Relaxed crystal structures

Li3HgN (Pm-3m), relaxed in r2SCAN:
{"group": "Pm-3m", "cell": {"a": 4.044}, "sites": [["Li", "3c", 0, 0.5, 0.5], ["Hg", "1a", 0, 0, 0], ["N", "1b", 0.5, 0.5, 0.5]]}

Sr3PN (Pm-3m), relaxed in r2SCAN:
{"group": "Pm-3m", "cell": {"a": 5.05}, "sites": [["Sr", "3c", 0, 0.5, 0.5], ["P", "1a", 0, 0, 0], ["N", "1b", 0.5, 0.5, 0.5]]}
